Relaxed crystal structures

Ag2Mo2O7 (P-1), relaxed in r2SCAN:
{"group": "P-1", "cell": {"a": 5.956, "b": 7.126, "c": 7.545, "alpha": 72.96, "beta": 85.46, "gamma": 76.87}, "sites": [["Ag", "2i", 0.2365, 0.2057, 0.242], ["Ag", "2i", 0.2182, 0.8359, 0.5379], ["Mo", "2i", 0.2336, 0.2504, 0.7219], ["Mo", "2i", 0.2249, 0.7887, 0.0422], ["O", "2i", 0.0682, 0.7887, 0.2987], ["O", "2i", 0.1085, 0.1441, 0.0006], ["O", "2i", 0.1728, 0.503, 0.7], ["O", "2i", 0.2768, 0.537, 0.0727], ["O", "2i", 0.3012, 0.8934, 0.8025], ["O", "2i", 0.3463, 0.2262, 0.5045], ["O", "2i", 0.477, 0.8212, 0.1535]]}
